Relaxed structures from a DFT study of interstitial H in amorphous In-Ga-Zn oxide (In:Ga:Zn = 3:1:1)

They can include metastable forms and reference structures, such as a clean host or a free molecule. Learned potentials proposed many of the starting structures, and made any amorphous part.

A periodic cell (Ga14HIn42O98Zn14, charge +1), relaxed in HSE06:
169
Lattice="12.9744 0 0 0 12.9744 0 0 0 12.9744" pbc="T T T"
Ga 11.977 4.26 0.024
O 8.993 6.67 0.067
O 3.046 7.798 0.096
O 1.569 0.771 0.305
In 1.155 6.863 0.449
In 3.331 1.93 0.54
O 4.596 0.332 0.618
O 8.049 1.559 0.61
O 5.176 3.145 0.615
O 10.099 4.237 0.565
O 11.899 2.437 0.663
In 10.45 11.718 0.795
O 0.287 5.049 1.06
O 12.337 10.671 1.104
In 0.983 12.048 1.233
In 9.936 2.202 1.291
Zn 5.003 5.016 1.339
O 5.972 7.478 1.331
In 6.212 9.603 1.351
O 2.441 10.66 1.394
O 11.563 7.375 1.592
Zn 8.989 5.433 1.653
In 6.957 2.865 1.795
O 6.962 4.952 1.836
Zn 3.914 7.528 1.833
O 10.276 0.271 2.248
O 9.551 10.452 2.241
O 3.494 5.66 2.301
O 1.204 7.702 2.384
O 6.771 11.517 2.364
In 5.289 12.879 2.444
O 2.795 2.279 2.488
In 12.6 9.045 2.495
Zn 12.252 5.767 2.607
O 4.386 9.249 2.69
O 8.825 3.011 2.879
Zn 6.871 6.643 2.943
O 8.867 6.737 3.087
O 0.472 12.824 3.142
O 5.877 1.729 3.172
Ga 3.033 10.457 3.177
In 2.473 4.118 3.27
O 7.106 9.111 3.327
In 8.67 12.049 3.295
O 3.562 12.287 3.432
H 7 10.056 3.511
In 9.286 8.861 3.646
Zn 11.62 0.462 3.683
O 1.244 10.084 3.841
O 11.143 4.807 3.88
O 0.817 5.173 3.922
In 2.095 0.926 3.953
Zn 1.599 6.91 4.106
O 11.369 8.711 4.12
Zn 5.052 8.642 4.494
O 5.967 6.827 4.642
Ga 5.179 2.429 4.695
O 4.149 3.974 4.682
O 8.484 0.518 4.758
O 1.428 2.744 4.842
O 11.266 1.972 4.912
In 9.136 2.521 4.863
In 9.746 5.95 4.873
O 3.292 7.45 4.928
O 8.941 10.638 4.906
Ga 0.35 11.377 4.892
O 11.582 11.919 4.924
In 12.542 3.767 5.037
O 3.753 10.228 5.144
O 3.838 1.327 5.311
Zn 4.202 12.329 5.413
O 8.98 7.813 5.527
In 4.342 5.807 5.642
O 1.605 12.52 5.619
O 8.572 4.434 5.728
O 6.632 2.527 5.81
In 2.137 9.05 5.866
O 6.038 11.953 5.92
O 0.758 7.409 5.968
Zn 7.406 10.551 6.018
In 11.804 8.275 6.075
O 6.186 9.074 6.322
In 7.211 7.269 6.389
O 0.347 10.093 6.354
In 10.253 11.358 6.429
In 2.777 2.841 6.499
O 11.098 6.348 6.495
In 7.388 0.543 6.582
Ga 7.069 4.06 6.758
O 2.622 5.044 6.875
O 5.949 5.579 7.028
In 11.421 1.47 7.069
O 9.269 1.858 7.077
O 12.368 3.35 7.064
In 4.805 10.325 7.227
Zn 1.008 6.067 7.344
O 8.387 11.706 7.397
Ga 2.004 12.688 7.408
O 10.897 9.602 7.457
O 3.786 12.169 7.497
O 3.207 9.106 7.634
O 1.732 1.484 7.668
O 4.396 3.361 7.778
O 11.46 12.476 7.806
O 8.1 6.661 8.194
In 10.146 6.245 8.311
O 6.429 0.849 8.422
In 12.763 10.38 8.364
O 7.233 3.621 8.541
Ga 3.403 4.785 8.661
O 12.843 5.728 8.822
O 1.354 11.656 8.801
Ga 5.579 2.507 9.067
In 9.177 2.569 9.095
Ga 2.531 8.402 9.14
O 5.806 10.702 9.091
O 11.359 1.872 9.229
In 12.353 3.747 9.157
O 3.024 6.61 9.154
O 0.713 8.625 9.213
Zn 10.095 9.325 9.301
In 4.812 12.674 9.325
O 1.889 3.846 9.422
O 10.262 4.473 9.367
In 6.625 5.699 9.361
In 7.742 11.828 9.396
Zn 2.264 1.913 9.503
O 4.084 1.536 9.746
O 10.799 7.617 9.677
O 9.011 0.416 9.911
O 4.76 4.794 9.984
O 11.521 10.729 10.04
In 11.03 12.846 10.003
O 8.486 9.998 10.075
In 12.712 7.056 10.393
O 0.996 0.818 10.501
O 5.839 7.431 10.578
O 3.505 8.911 10.634
Ga 1.786 12.149 10.568
In 5.715 9.465 10.792
O 3.563 11.865 10.835
O 6.183 2.648 10.894
O 6.469 12.597 10.97
O 7.621 5.429 11.115
O 9.145 2.753 11.164
Ga 1.699 4.219 11.233
In 3.807 6.748 11.203
O 12.934 3.526 11.396
In 9.492 4.793 11.492
O 1.692 6.007 11.517
In 7.689 1.273 11.576
Ga 5.015 3.806 11.731
O 11.4 5.861 11.888
Ga 8.787 9.959 11.921
In 12.287 10.098 11.903
O 1.207 10.963 11.866
O 3.104 3.337 11.993
O 11.654 12.694 12.071
In 12.916 1.421 12.178
O 0.008 8.151 12.167
Zn 5.005 12.192 12.178
O 10.412 9.14 12.335
O 5.046 5.578 12.445
O 7.26 9.079 12.444
O 8.944 11.675 12.437
In 6.938 6.858 12.476
In 2.906 9.828 12.493
O 4.975 10.27 12.669
Ga 10.706 7.377 12.935

A periodic cell (Ga14HIn42O98Zn14, charge +1), relaxed in r2SCAN:
169
Lattice="12.9744 0 0 0 12.9744 0 0 0 12.9744" pbc="T T T"
Ga 11.994 4.247 0.031
O 9.048 6.653 0.018
O 3.068 7.811 0.069
O 1.604 0.769 0.311
In 3.388 1.921 0.549
In 1.233 6.814 0.477
O 8.047 1.548 0.634
O 5.198 3.174 0.612
O 10.116 4.234 0.581
O 4.628 0.312 0.699
O 11.936 2.432 0.696
In 10.445 11.723 0.77
O 0.315 5.014 1.079
O 12.339 10.659 1.097
In 0.977 12.036 1.196
In 9.944 2.2 1.282
O 5.935 7.484 1.274
Zn 5.035 5.074 1.352
In 6.327 9.63 1.445
O 2.441 10.65 1.361
Zn 9.002 5.441 1.644
O 11.503 7.31 1.667
In 6.97 2.911 1.8
O 6.98 5.018 1.837
Zn 3.947 7.563 1.817
O 10.297 0.275 2.232
O 3.432 5.682 2.2
O 9.545 10.486 2.215
O 6.845 11.611 2.171
O 1.229 7.726 2.37
In 12.581 8.998 2.421
O 2.814 2.278 2.492
Zn 12.221 5.685 2.603
In 5.331 12.876 2.566
O 4.405 9.265 2.696
O 8.844 3.033 2.883
Zn 6.916 6.836 2.94
O 8.933 6.713 3.083
Ga 3.064 10.457 3.115
O 5.893 1.778 3.182
O 0.477 12.756 3.183
In 2.485 4.135 3.252
O 7.096 8.958 3.312
In 8.589 12.071 3.272
O 3.536 12.267 3.451
Zn 11.641 0.473 3.612
In 9.192 8.879 3.605
O 11.121 4.695 3.874
O 0.794 5.178 3.903
O 1.352 10.046 3.861
In 2.123 0.926 3.956
Zn 1.615 6.894 4.068
O 11.351 9.025 4.099
H 11.247 10.824 4.276
Zn 5.283 8.746 4.428
Ga 5.179 2.451 4.704
O 4.152 4.007 4.688
O 6.024 6.833 4.705
O 11.544 11.652 4.741
O 8.73 0.513 4.795
O 1.454 2.754 4.834
O 11.372 1.888 4.917
In 9.235 2.556 4.856
In 9.768 5.931 4.858
O 3.3 7.438 4.858
O 8.947 10.66 4.888
Ga 0.458 11.354 4.855
In 12.576 3.756 5.049
O 3.874 10.227 5.245
O 3.849 1.324 5.325
O 6.19 12.26 5.319
Zn 4.273 12.293 5.426
O 9.1 7.841 5.536
O 1.553 12.575 5.646
In 4.372 5.853 5.662
Zn 7.236 10.681 5.744
O 6.653 2.579 5.796
O 8.629 4.441 5.774
In 2.162 9.021 5.788
O 0.72 7.418 5.903
In 11.752 8.3 6.013
O 0.359 10.104 6.327
O 11.18 6.313 6.445
In 7.297 7.32 6.41
O 6.249 9.142 6.35
In 7.406 0.621 6.505
In 2.789 2.857 6.499
In 10.105 11.353 6.491
Ga 7.096 4.095 6.766
O 2.603 5.071 6.882
In 11.463 1.463 7.09
O 9.313 1.881 7.076
O 12.395 3.354 7.083
O 5.983 5.615 7.089
Zn 0.937 6.057 7.263
In 4.728 10.16 7.325
O 8.21 11.712 7.327
Ga 2.072 12.681 7.411
O 10.873 9.596 7.459
O 3.87 12.126 7.463
O 3.107 8.994 7.632
O 1.754 1.473 7.676
O 11.459 12.424 7.694
O 4.406 3.38 7.772
O 8.19 6.66 8.199
In 10.253 6.217 8.297
In 12.753 10.413 8.331
O 6.409 0.829 8.374
O 7.247 3.605 8.544
Ga 3.396 4.798 8.662
O 12.802 5.747 8.779
O 1.416 11.629 8.79
Ga 5.586 2.496 9.051
In 9.185 2.569 9.102
O 5.779 10.677 9.1
O 11.397 1.822 9.242
In 12.401 3.727 9.182
O 3.007 6.598 9.196
Ga 2.467 8.377 9.189
In 6.652 5.706 9.346
O 0.665 8.674 9.331
Zn 10.08 9.282 9.294
O 1.867 3.842 9.419
O 10.297 4.444 9.382
In 7.715 11.828 9.352
In 4.815 12.653 9.367
Zn 2.26 1.91 9.514
O 4.077 1.527 9.728
O 10.803 7.601 9.724
O 8.999 0.417 9.858
O 4.765 4.782 9.982
O 8.47 9.986 10.042
O 11.502 10.751 10.02
In 11.006 12.843 10.072
In 12.73 7.013 10.432
O 0.989 0.802 10.486
O 5.887 7.43 10.559
O 3.536 8.925 10.607
Ga 1.798 12.141 10.57
In 5.795 9.468 10.838
O 6.19 2.608 10.887
O 3.571 11.864 10.912
O 6.464 12.569 10.969
O 7.593 5.353 11.132
O 9.196 2.716 11.195
Ga 1.725 4.211 11.244
In 3.848 6.76 11.199
O 12.955 3.51 11.401
In 9.503 4.791 11.501
O 1.663 6.008 11.504
In 7.708 1.241 11.594
Ga 5.051 3.81 11.723
O 11.438 5.816 11.887
Ga 8.81 9.979 11.893
In 12.298 10.068 11.874
O 1.203 10.949 11.858
O 3.127 3.319 11.98
O 11.693 12.688 12.112
In 12.948 1.428 12.188
O 12.879 8.085 12.28
O 8.998 11.729 12.316
Zn 5.066 12.182 12.266
O 5.056 5.575 12.441
O 10.419 9.162 12.357
In 6.968 6.844 12.481
O 7.323 9.076 12.461
In 2.967 9.861 12.461
O 5.036 10.26 12.703
Ga 10.778 7.377 12.927

A periodic cell (Ga14HIn42O98Zn14, charge +1), relaxed in HSE06:
169
Lattice="12.9744 0 0 0 12.9744 0 0 0 12.9744" pbc="T T T"
Ga 11.971 4.253 0.004
O 9.008 6.666 0.026
O 3.044 7.806 0.09
O 1.565 0.781 0.347
In 1.195 6.833 0.456
O 8.046 1.589 0.604
In 3.358 1.929 0.554
O 5.189 3.164 0.612
O 10.097 4.24 0.559
O 4.588 0.317 0.666
O 11.903 2.439 0.652
In 10.44 11.725 0.792
O 0.279 5.037 1.044
O 12.336 10.661 1.094
In 0.975 12.036 1.216
In 9.937 2.205 1.275
Zn 5.045 5.065 1.342
O 5.943 7.484 1.26
In 6.314 9.629 1.437
O 2.439 10.664 1.367
Zn 8.978 5.45 1.638
O 11.47 7.313 1.632
In 6.968 2.907 1.8
Zn 3.958 7.545 1.818
O 6.973 4.998 1.869
O 10.3 0.283 2.228
O 3.463 5.667 2.236
O 6.83 11.61 2.202
O 9.579 10.497 2.268
O 1.137 7.699 2.369
In 12.511 8.983 2.404
O 2.81 2.272 2.499
In 5.316 12.889 2.504
Zn 12.23 5.688 2.593
O 4.405 9.263 2.686
O 8.847 3.013 2.875
Zn 6.923 6.844 2.942
O 8.939 6.713 3.094
Ga 3.074 10.456 3.115
O 5.894 1.763 3.17
O 0.494 12.754 3.194
In 2.517 4.123 3.269
O 7.104 8.967 3.286
In 8.579 12.053 3.298
O 3.568 12.261 3.452
Zn 11.644 0.459 3.616
In 9.178 8.879 3.638
O 11.149 4.732 3.905
O 0.82 5.139 3.891
O 1.386 10.038 3.879
In 2.139 0.919 3.968
Zn 1.585 6.885 4.066
O 11.346 8.995 4.114
H 11.259 10.819 4.288
Zn 5.309 8.784 4.425
Ga 5.195 2.433 4.702
O 4.172 3.992 4.692
O 5.999 6.866 4.699
O 11.572 11.635 4.748
O 8.713 0.515 4.79
In 9.228 2.545 4.842
O 11.361 1.892 4.912
O 1.469 2.736 4.85
In 9.762 5.934 4.868
O 3.267 7.41 4.862
O 8.961 10.664 4.922
Ga 0.487 11.339 4.863
In 12.591 3.735 5.035
O 3.861 1.318 5.32
O 3.904 10.204 5.253
O 6.209 12.233 5.431
Zn 4.3 12.284 5.424
O 9.045 7.822 5.533
In 4.371 5.848 5.636
O 1.576 12.566 5.646
O 6.66 2.563 5.795
O 8.627 4.423 5.75
In 2.186 9.005 5.79
Zn 7.282 10.678 5.843
O 0.723 7.412 5.918
In 11.782 8.299 6.024
O 0.394 10.095 6.334
In 7.261 7.311 6.409
O 6.263 9.144 6.393
In 7.425 0.619 6.527
In 2.811 2.847 6.501
O 11.134 6.356 6.47
In 10.136 11.356 6.505
Ga 7.1 4.085 6.754
O 2.626 5.059 6.883
In 11.444 1.481 7.085
O 9.31 1.887 7.078
O 12.392 3.351 7.069
O 5.976 5.596 7.051
Zn 0.971 6.055 7.282
In 4.735 10.16 7.334
O 10.912 9.61 7.449
O 8.265 11.731 7.369
Ga 2.087 12.681 7.409
O 3.876 12.111 7.469
O 3.119 8.998 7.64
O 1.796 1.469 7.677
O 11.462 12.455 7.683
O 4.411 3.369 7.779
O 8.145 6.648 8.192
In 10.194 6.229 8.296
In 12.789 10.396 8.332
O 6.427 0.835 8.385
O 7.25 3.61 8.533
Ga 3.402 4.789 8.662
O 12.84 5.734 8.8
O 1.409 11.646 8.787
Ga 5.591 2.497 9.05
In 9.187 2.576 9.089
O 5.788 10.675 9.116
O 11.396 1.833 9.234
In 12.383 3.738 9.166
O 3.018 6.595 9.202
Ga 2.478 8.366 9.189
In 6.632 5.696 9.343
O 0.676 8.656 9.301
Zn 10.115 9.309 9.291
In 4.832 12.657 9.348
O 1.886 3.838 9.423
O 10.291 4.455 9.358
In 7.729 11.836 9.38
Zn 2.28 1.91 9.518
O 4.099 1.519 9.729
O 10.803 7.605 9.684
O 9.015 0.419 9.88
O 4.769 4.784 9.976
O 8.516 10.018 10.043
O 11.543 10.765 10.01
In 11.015 12.849 10.053
In 12.708 7.025 10.411
O 1.022 0.803 10.514
O 5.857 7.438 10.566
O 3.513 8.913 10.63
Ga 1.806 12.133 10.568
In 5.743 9.467 10.842
O 6.187 2.636 10.883
O 3.581 11.861 10.87
O 6.475 12.595 10.969
O 7.609 5.408 11.106
O 9.166 2.743 11.158
Ga 1.714 4.213 11.236
In 3.83 6.752 11.21
O 12.946 3.515 11.385
In 9.484 4.792 11.488
O 1.677 6.003 11.514
In 7.692 1.279 11.576
Ga 5.028 3.804 11.726
O 11.4 5.832 11.865
Ga 8.806 9.974 11.891
In 12.298 10.079 11.874
O 1.212 10.941 11.854
O 3.111 3.316 11.986
O 11.681 12.694 12.091
In 12.94 1.423 12.182
O 12.899 8.1 12.233
Zn 5.043 12.186 12.231
O 10.422 9.151 12.331
O 5.051 5.572 12.43
O 7.298 9.094 12.439
O 8.992 11.7 12.372
In 6.952 6.868 12.456
In 2.949 9.843 12.485
O 5.012 10.265 12.703
Ga 10.731 7.371 12.911

A periodic cell (Ga14HIn42O98Zn14, charge -1), relaxed in r2SCAN:
169
Lattice="12.9744 0 0 0 12.9744 0 0 0 12.9744" pbc="T T T"
Ga 11.958 4.285 0.033
O 2.981 7.714 0.191
O 1.524 0.838 0.307
In 0.959 6.999 0.45
O 4.638 0.456 0.52
In 3.289 1.988 0.512
O 10.07 4.256 0.567
O 8.034 1.568 0.686
O 11.882 2.449 0.66
O 5.162 3.211 0.658
In 10.351 11.796 0.774
H 0.965 9.131 0.882
O 0.324 5.043 1.021
O 12.226 10.852 1.128
O 5.899 7.491 1.244
In 0.959 12.087 1.239
In 9.924 2.249 1.347
Zn 5.07 5.114 1.34
O 11.615 7.382 1.444
O 2.652 10.979 1.44
In 6.257 9.642 1.47
Zn 9.054 5.552 1.56
In 6.967 2.961 1.808
O 7.034 5.062 1.754
Zn 3.919 7.499 1.9
O 9.366 10.491 2.121
O 10.222 0.307 2.28
O 6.682 11.607 2.293
In 5.227 0.018 2.386
O 3.601 5.654 2.413
In 12.677 9.056 2.406
O 2.858 2.235 2.513
Zn 12.425 5.856 2.648
O 0.967 7.36 2.599
O 4.341 9.225 2.716
O 8.813 3.075 2.94
Zn 6.935 6.843 2.901
O 8.957 6.748 3.033
O 5.903 1.789 3.193
Ga 3.094 10.518 3.226
O 0.459 12.82 3.18
In 2.541 4.087 3.285
O 7.083 8.922 3.298
In 8.526 12.046 3.264
O 3.613 12.344 3.519
In 9.224 8.896 3.567
Zn 11.582 0.44 3.675
O 11.232 4.82 3.793
O 1.298 10.086 3.805
In 2.11 0.896 3.989
O 11.358 8.81 4.012
O 0.92 5.077 4.061
Zn 1.692 6.822 4.248
Zn 5.281 8.688 4.425
Ga 5.21 2.435 4.741
O 4.156 3.959 4.749
O 6.044 6.739 4.662
O 8.44 0.499 4.762
In 9.792 5.921 4.787
O 11.239 1.961 4.901
In 9.089 2.507 4.902
O 1.42 2.656 4.881
O 8.962 10.646 4.857
Ga 0.355 11.368 4.857
O 11.59 11.929 4.935
In 12.543 3.729 5.023
O 3.361 7.472 4.969
O 3.788 10.262 5.172
O 3.879 1.332 5.371
O 9.08 7.811 5.504
Zn 4.235 12.352 5.459
O 1.605 12.492 5.644
In 4.389 5.818 5.665
O 6.699 2.552 5.817
O 8.625 4.47 5.798
In 2.173 9.055 5.862
Zn 7.393 10.525 5.883
O 0.76 7.421 5.974
In 11.77 8.271 5.96
O 6.045 11.929 5.97
O 6.22 9.047 6.306
O 0.345 10.075 6.309
O 11.174 6.288 6.41
In 7.293 7.25 6.362
In 10.246 11.318 6.409
In 2.767 2.836 6.518
In 7.396 0.524 6.613
Ga 7.099 4.078 6.799
O 2.619 5.066 6.904
In 11.432 1.427 7.046
O 9.268 1.817 7.077
O 12.375 3.312 7.062
O 5.972 5.588 7.101
In 4.829 10.315 7.223
Zn 0.942 6.01 7.257
O 10.893 9.548 7.434
O 8.379 11.657 7.367
Ga 1.993 12.67 7.433
O 3.783 12.176 7.523
O 1.715 1.469 7.709
O 4.407 3.346 7.746
O 3.235 9.08 7.659
O 11.47 12.43 7.788
In 10.195 6.179 8.228
O 8.151 6.676 8.195
In 12.767 10.308 8.334
O 6.43 0.866 8.447
O 7.26 3.607 8.574
Ga 3.435 4.767 8.672
O 12.781 5.673 8.726
O 1.345 11.604 8.807
In 9.15 2.514 9.122
Ga 5.583 2.588 9.146
O 0.737 8.54 9.145
O 5.777 10.676 9.098
O 11.354 1.822 9.217
In 12.35 3.688 9.164
O 3.156 6.579 9.236
Ga 2.562 8.357 9.159
O 10.243 4.418 9.333
Zn 10.081 9.282 9.297
In 4.81 12.716 9.343
O 1.896 3.865 9.435
In 6.624 5.751 9.356
In 7.694 11.799 9.353
Zn 2.261 1.923 9.537
O 10.758 7.564 9.644
O 4.085 1.592 9.799
O 8.988 0.382 9.868
O 4.868 4.607 9.933
In 11.012 12.792 9.949
O 11.526 10.68 10.008
O 8.512 10.02 10.066
In 12.697 6.993 10.301
O 0.992 0.796 10.487
O 5.82 7.458 10.58
Ga 1.779 12.118 10.569
O 3.411 8.907 10.729
O 3.557 11.868 10.811
In 5.618 9.506 10.857
O 6.238 2.566 10.982
O 6.426 12.517 10.98
O 7.58 5.387 11.129
O 9.181 2.685 11.21
Ga 1.671 4.276 11.247
In 3.76 6.782 11.307
O 12.932 3.506 11.371
In 9.481 4.765 11.463
O 1.575 6.084 11.481
In 7.74 1.127 11.654
Ga 5.077 3.79 11.755
O 11.392 5.776 11.818
Ga 8.712 10.09 11.921
In 12.239 10.185 11.947
O 1.194 10.986 11.915
O 3.099 3.422 11.996
O 12.659 8.12 12.032
O 11.613 12.684 12.012
In 12.866 1.425 12.139
Zn 4.936 12.141 12.211
O 5.038 5.576 12.413
O 7.222 9.163 12.448
O 10.329 9.318 12.386
O 8.829 11.857 12.386
In 6.957 6.907 12.45
In 2.81 9.778 12.691
O 4.894 10.247 12.748
Ga 10.765 7.475 12.781
O 9.043 6.753 12.917

A periodic cell (Ga14HIn42O98Zn14, charge -1), relaxed in HSE06:
169
Lattice="12.9744 0 0 0 12.9744 0 0 0 12.9744" pbc="T T T"
Ga 11.939 4.286 0.009
O 2.952 7.749 0.195
O 1.497 0.837 0.339
O 4.587 0.425 0.549
In 3.275 1.978 0.526
In 0.945 7.003 0.456
O 8.041 1.601 0.648
O 11.856 2.456 0.623
O 5.159 3.196 0.648
O 10.054 4.257 0.554
In 10.352 11.8 0.786
H 0.896 9.125 0.92
O 0.285 5.058 1
O 12.219 10.871 1.103
O 5.905 7.488 1.225
In 9.921 2.248 1.338
Zn 5.081 5.108 1.316
In 0.952 12.084 1.259
O 11.581 7.384 1.444
O 2.615 10.946 1.441
In 6.254 9.639 1.459
Zn 9.028 5.554 1.559
In 6.964 2.949 1.801
O 7.021 5.04 1.787
Zn 3.92 7.499 1.889
O 9.406 10.497 2.162
O 10.226 0.311 2.278
O 6.696 11.608 2.29
In 5.236 0.003 2.39
O 3.602 5.645 2.384
In 12.646 9.033 2.408
O 2.833 2.241 2.515
Zn 12.409 5.837 2.642
O 0.923 7.333 2.608
O 4.347 9.229 2.706
O 8.811 3.041 2.928
Zn 6.939 6.848 2.904
O 8.96 6.739 3.05
O 5.89 1.786 3.174
Ga 3.088 10.506 3.222
O 0.476 12.814 3.194
In 2.57 4.09 3.282
O 7.092 8.929 3.27
In 8.532 12.028 3.282
O 3.622 12.328 3.513
In 9.217 8.892 3.588
Zn 11.585 0.416 3.687
O 11.248 4.834 3.848
O 1.308 10.073 3.824
In 2.122 0.891 3.994
O 11.354 8.795 4.029
O 0.938 5.027 4.054
Zn 1.64 6.799 4.265
Zn 5.296 8.722 4.421
Ga 5.215 2.43 4.731
O 4.174 3.961 4.734
O 6.013 6.779 4.657
O 8.435 0.497 4.758
In 9.787 5.927 4.808
O 11.235 1.952 4.905
In 9.092 2.499 4.887
O 1.431 2.629 4.908
O 8.968 10.645 4.881
Ga 0.381 11.357 4.875
In 12.561 3.697 5.02
O 3.32 7.441 4.966
O 11.615 11.908 4.95
O 3.808 10.235 5.176
O 3.888 1.327 5.357
O 9.032 7.799 5.501
Zn 4.238 12.337 5.46
In 4.384 5.818 5.648
O 1.635 12.481 5.647
O 6.695 2.542 5.809
O 8.618 4.453 5.769
In 2.191 9.036 5.863
Zn 7.411 10.539 5.934
O 0.752 7.416 5.997
In 11.786 8.277 5.973
O 6.051 11.934 5.984
O 6.229 9.062 6.329
O 0.384 10.067 6.329
O 11.128 6.336 6.446
In 7.259 7.252 6.359
In 10.261 11.325 6.418
In 2.784 2.823 6.52
In 7.4 0.526 6.611
Ga 7.099 4.07 6.782
O 2.639 5.059 6.907
In 11.406 1.448 7.052
O 9.259 1.832 7.071
O 12.368 3.312 7.059
O 5.969 5.576 7.064
In 4.833 10.309 7.238
Zn 0.97 6.007 7.283
O 10.926 9.57 7.429
O 8.397 11.679 7.381
Ga 2.008 12.667 7.435
O 3.792 12.156 7.532
O 1.755 1.462 7.714
O 4.411 3.338 7.737
O 3.245 9.07 7.661
O 11.446 12.466 7.788
In 10.139 6.208 8.239
O 8.106 6.678 8.19
In 12.8 10.288 8.346
O 6.441 0.863 8.441
O 7.262 3.611 8.556
Ga 3.445 4.761 8.669
O 12.826 5.661 8.762
O 1.338 11.619 8.808
In 9.149 2.529 9.103
Ga 5.588 2.593 9.136
O 5.787 10.681 9.113
O 11.344 1.841 9.214
In 12.318 3.705 9.157
Ga 2.579 8.345 9.163
O 0.756 8.531 9.153
O 10.232 4.439 9.312
O 3.167 6.574 9.252
Zn 10.115 9.313 9.306
In 4.823 12.72 9.334
O 1.928 3.865 9.444
In 6.61 5.744 9.357
In 7.704 11.817 9.362
Zn 2.281 1.927 9.543
O 10.77 7.578 9.617
O 4.108 1.586 9.786
O 8.993 0.394 9.877
O 4.882 4.596 9.913
In 11.011 12.803 9.942
O 11.563 10.692 10.008
O 8.539 10.053 10.061
In 12.687 6.999 10.3
O 1.032 0.801 10.516
O 5.809 7.464 10.588
Ga 1.787 12.115 10.569
O 3.421 8.907 10.729
O 3.569 11.878 10.8
In 5.611 9.504 10.855
O 6.234 2.588 10.973
O 6.443 12.549 10.977
O 7.599 5.437 11.108
O 9.157 2.716 11.17
Ga 1.67 4.274 11.241
In 3.742 6.792 11.325
O 12.929 3.511 11.356
In 9.466 4.768 11.459
O 1.592 6.075 11.505
In 7.731 1.176 11.626
Ga 5.047 3.778 11.75
O 11.359 5.783 11.803
Ga 8.722 10.086 11.915
O 1.205 10.96 11.895
O 3.085 3.396 12.002
O 12.671 8.109 12.028
In 12.249 10.171 11.952
O 11.608 12.714 11.983
In 12.872 1.425 12.137
Zn 4.951 12.166 12.197
O 5.023 5.569 12.389
In 6.955 6.93 12.43
O 7.22 9.174 12.433
O 10.338 9.296 12.353
O 8.847 11.832 12.41
In 2.828 9.799 12.676
O 4.904 10.261 12.738
Ga 10.746 7.467 12.784
O 9.019 6.763 12.933
